Relaxed structures: P63/mmc Ti2AlN(0001) on I41md TaP(101)

8 cells of Ti2AlN(0001) on 3 of TaP(101), with [14-50] along [1-3-1]; the film is strained by −0.6% and −3.4% in the plane and +1.3% along its normal. The learned potential PET-MAD placed the film on the substrate, for up to three pairs of terminations. DFT then relaxed up to 6 Å on each side of the interface, with the rest of the substrate held and the rest of the film rigid, and the same atoms of each slab alone.

The interface (16 Al, 16 N, 24 P, 24 Ta and 32 Ti atoms), relaxed in r2SCAN+rVV10:
112
Lattice="-4.9765 -5.9123 0 4.9765 -5.9123 0 0 0 38.4" pbc="T T F"
P -3.33 -4.138 6.594
P -0.012 -4.138 6.594
P 3.305 -4.138 6.594
Ta -3.317 -6.183 7.827
Ta 0.001 -6.183 7.827
Ta 3.318 -6.183 7.827
Ta 0 -9.549 8.449
Ta -1.659 -3.637 8.449
Ta 1.659 -3.637 8.449
P -1.658 -7.679 8.928
P 1.659 -7.679 8.928
P 0 -1.767 8.928
P -3.319 -4.939 9.86
P -0.001 -4.939 9.86
P 3.317 -4.939 9.86
Ta -3.317 -7.256 10.856
Ta 0.001 -7.256 10.856
Ta 3.319 -7.256 10.856
Ta 0.001 -10.424 11.676
Ta -1.658 -4.511 11.676
Ta 1.659 -4.511 11.676
P -1.659 -8.611 12.187
P 1.659 -8.611 12.187
P 0 -2.698 12.187
P -3.318 -5.887 12.983
P 0 -5.887 12.983
P 3.318 -5.887 12.983
Ta 1.66 -2.256 14.049
Ta 0.007 -8.179 14.06
Ta -1.665 -2.266 14.058
Ta 0.008 -11.335 14.842
Ta 1.66 -5.46 14.846
Ta -1.665 -5.429 14.842
P -1.654 -9.54 15.389
P -0.006 -3.632 15.373
P 1.66 -9.514 15.481
P -3.327 -6.784 16.164
P -0.044 -6.831 16.162
P 3.371 -6.828 16.158
Ta 1.649 -3.137 17.142
Ta -1.575 -3.152 17.348
Ta -0.065 -9.06 17.372
Ta 1.675 -6.587 17.914
Ta -1.703 -6.344 17.964
Ta 0.028 -0.393 17.971
P 0.206 -4.661 18.476
P 3.08 -4.622 18.489
P -3.292 -4.485 18.549
Ti 1.644 -2.824 20.181
Ti 1.658 -8.688 20.34
Ti -0.779 -7.29 20.42
Ti -0.878 -1.364 20.413
Ti -0.699 -10.229 20.482
Ti -3.305 -5.881 20.503
Ti 1.652 -5.702 20.469
Ti -0.939 -4.334 20.5
N -1.645 -8.757 21.533
N 0.864 -7.24 21.626
N 3.348 -5.773 21.605
N 0.816 -4.278 21.629
N -1.676 -2.829 21.621
N 0.82 -1.401 21.597
N 0.893 -10.232 21.677
N -1.634 -5.827 21.669
Ti 0.026 -11.714 22.819
Ti 0.037 -8.742 22.79
Ti -2.462 -7.312 22.785
Ti 2.52 -7.265 22.792
Ti 0.026 -5.794 22.816
Ti -2.459 -4.307 22.829
Ti 2.52 -4.285 22.788
Ti 0.031 -2.834 22.778
Al -0.782 -10.226 25.057
Al 1.706 -8.748 25.057
Al -0.782 -7.27 25.057
Al -3.27 -5.792 25.057
Al 1.706 -5.792 25.057
Al -0.782 -4.314 25.057
Al 1.706 -2.836 25.057
Al -0.782 -1.357 25.057
Ti 0.04 -11.706 27.28
Ti 0.04 -8.75 27.28
Ti -2.448 -7.272 27.28
Ti 2.528 -7.272 27.28
Ti 0.04 -5.794 27.28
Ti -2.448 -4.316 27.28
Ti 2.528 -4.316 27.28
Ti 0.04 -2.838 27.28
N 0.863 -10.229 28.466
N -1.625 -8.751 28.466
N 0.863 -7.272 28.466
N -1.625 -5.794 28.466
N 3.352 -5.794 28.466
N 0.863 -4.316 28.466
N -1.625 -2.838 28.466
N 0.863 -1.36 28.466
Ti -0.799 -10.23 29.652
Ti 1.689 -8.752 29.652
Ti -0.799 -7.274 29.652
Ti -3.287 -5.796 29.652
Ti 1.689 -5.796 29.652
Ti -0.799 -4.318 29.652
Ti 1.689 -2.84 29.652
Ti -0.799 -1.362 29.652
Al 0.022 -11.71 31.896
Al 0.022 -8.754 31.896
Al -2.467 -7.276 31.896
Al 2.51 -7.276 31.896
Al 0.022 -5.798 31.896
Al -2.467 -4.32 31.896
Al 2.51 -4.32 31.896
Al 0.022 -2.842 31.896

The strained slab of P63/mmc Ti2AlN(0001) alone (16 Al, 16 N and 32 Ti atoms), relaxed in r2SCAN+rVV10:
64
Lattice="-4.9765 -5.9123 0 4.9765 -5.9123 0 0 0 25.6" pbc="T T F"
Ti -0.843 -10.23 7.077
Ti 1.645 -8.752 7.077
Ti -0.843 -7.273 7.077
Ti -3.331 -5.795 7.077
Ti 1.645 -5.795 7.077
Ti -0.843 -4.317 7.077
Ti 1.645 -2.839 7.077
Ti -0.843 -1.361 7.077
N 0.832 -10.229 8.233
N -1.656 -8.751 8.233
N 0.832 -7.273 8.233
N -1.656 -5.795 8.233
N 3.32 -5.795 8.233
N 0.832 -4.317 8.233
N -1.656 -2.839 8.233
N 0.832 -1.361 8.233
Ti 0.013 -11.707 9.42
Ti 0.013 -8.751 9.42
Ti -2.475 -7.273 9.42
Ti 2.501 -7.273 9.42
Ti 0.013 -5.795 9.42
Ti -2.475 -4.317 9.42
Ti 2.501 -4.317 9.42
Ti 0.013 -2.839 9.42
Al -0.798 -10.228 11.681
Al 1.691 -8.75 11.681
Al -0.797 -7.272 11.681
Al -3.286 -5.794 11.681
Al 1.691 -5.794 11.681
Al -0.797 -4.316 11.681
Al 1.691 -2.837 11.681
Al -0.797 -1.359 11.681
Ti 0.024 -11.708 13.904
Ti 0.024 -8.752 13.904
Ti -2.464 -7.274 13.904
Ti 2.513 -7.274 13.904
Ti 0.024 -5.796 13.904
Ti -2.464 -4.318 13.904
Ti 2.513 -4.318 13.904
Ti 0.024 -2.84 13.904
N 0.848 -10.231 15.09
N -1.64 -8.752 15.09
N 0.848 -7.274 15.09
N -1.641 -5.796 15.09
N 3.336 -5.796 15.09
N 0.848 -4.318 15.09
N -1.64 -2.84 15.09
N 0.848 -1.362 15.09
Ti -0.815 -10.232 16.276
Ti 1.674 -8.754 16.276
Ti -0.815 -7.276 16.276
Ti -3.303 -5.798 16.276
Ti 1.674 -5.798 16.276
Ti -0.815 -4.32 16.276
Ti 1.674 -2.842 16.276
Ti -0.815 -1.364 16.276
Al 0.006 -11.712 18.52
Al 0.006 -8.756 18.52
Al -2.482 -7.278 18.52
Al 2.494 -7.278 18.52
Al 0.006 -5.8 18.52
Al -2.482 -4.322 18.52
Al 2.494 -4.322 18.52
Al 0.006 -2.844 18.52

The interface (16 Al, 16 N, 24 P, 24 Ta and 32 Ti atoms), relaxed in r2SCAN+rVV10:
112
Lattice="-4.9765 -5.9123 0 4.9765 -5.9123 0 0 0 38.4" pbc="T T F"
Ta -3.321 -5.976 6.918
Ta -0.003 -5.976 6.918
Ta 3.314 -5.976 6.918
Ta 0 -9.58 7.595
Ta -1.659 -3.668 7.595
Ta 1.659 -3.668 7.595
P -1.659 -7.64 7.87
P 1.659 -7.64 7.87
P 0 -1.728 7.87
P -3.318 -4.875 8.989
P 0 -4.875 8.989
P 3.318 -4.875 8.989
Ta -3.317 -7.22 9.871
Ta 0.001 -7.22 9.871
Ta 3.318 -7.22 9.871
Ta 0 -10.383 10.777
Ta -1.658 -4.471 10.777
Ta 1.659 -4.471 10.777
P -1.659 -8.543 11.233
P 1.658 -8.543 11.233
P 0 -2.631 11.233
P -3.318 -5.887 12.04
P 0 -5.887 12.04
P 3.318 -5.887 12.04
Ta 0 -8.171 13.1
Ta -1.659 -2.258 13.1
Ta 1.659 -2.258 13.1
Ta 0.01 -11.379 13.906
Ta -1.669 -5.468 13.907
Ta 1.662 -5.476 13.908
P -1.644 -9.566 14.393
P 1.658 -9.546 14.43
P -0.013 -3.659 14.387
P -3.32 -6.851 15.217
P -0.013 -6.802 15.253
P 3.342 -6.801 15.257
Ta 1.657 -3.304 16.189
Ta -0.03 -9.102 16.262
Ta -1.623 -3.193 16.256
Ta -1.712 -6.345 17.114
Ta 1.669 -6.265 17.108
Ta 0.059 -0.439 17.136
P -3.311 -4.454 17.624
P 3.396 -4.515 17.839
P -0.08 -4.526 17.854
P 1.7 -2.154 18.186
P 0.053 -7.676 18.294
P 3.261 -7.714 18.284
Ti 1.639 -4.368 19.889
Ti -0.79 -5.937 20.007
Ti 4.035 -5.919 20.011
Ti -0.901 -8.916 20.073
Ti 1.643 -7.414 20.134
Ti -3.382 -4.521 20.054
Ti -0.846 -3.018 20.103
Ti -3.36 -7.323 20.253
N 0.824 -5.912 21.226
N -1.686 -4.47 21.223
N 0.795 -8.909 21.252
N -1.651 -7.406 21.269
N 3.304 -7.415 21.323
N -4.228 -5.886 21.313
N 3.261 -4.458 21.261
N 0.807 -2.963 21.284
Ti -0.034 -10.351 22.445
Ti -0.015 -7.399 22.447
Ti 2.463 -5.918 22.423
Ti -0.007 -4.463 22.423
Ti -2.509 -2.996 22.44
Ti 2.476 -2.984 22.448
Ti -2.488 -5.914 22.464
Ti -0.026 -1.489 22.472
Al -0.83 -8.883 24.702
Al -3.318 -7.405 24.702
Al 1.658 -7.405 24.702
Al -0.83 -5.927 24.702
Al 4.146 -5.927 24.702
Al -3.318 -4.449 24.702
Al 1.658 -4.449 24.702
Al -0.83 -2.971 24.702
Ti -0.008 -10.364 26.925
Ti -0.008 -7.408 26.925
Ti -2.497 -5.929 26.925
Ti 2.48 -5.929 26.925
Ti -0.008 -4.451 26.925
Ti -2.497 -2.973 26.925
Ti 2.48 -2.973 26.925
Ti -0.008 -1.495 26.925
N 0.815 -8.886 28.111
N -1.673 -7.408 28.111
N 3.304 -7.408 28.111
N -4.161 -5.93 28.111
N 0.815 -5.93 28.111
N -1.673 -4.452 28.111
N 3.304 -4.452 28.111
N 0.815 -2.974 28.111
Ti -0.847 -8.888 29.297
Ti -3.335 -7.41 29.297
Ti 1.641 -7.41 29.297
Ti -0.847 -5.932 29.297
Ti 4.129 -5.932 29.297
Ti -3.335 -4.454 29.297
Ti 1.641 -4.454 29.297
Ti -0.847 -2.975 29.297
Al -0.027 -10.368 31.541
Al 2.462 -8.89 31.541
Al -0.027 -7.412 31.541
Al -2.515 -5.933 31.541
Al 2.462 -5.933 31.541
Al -0.027 -4.455 31.541
Al 2.462 -2.977 31.541
Al -0.027 -1.499 31.541
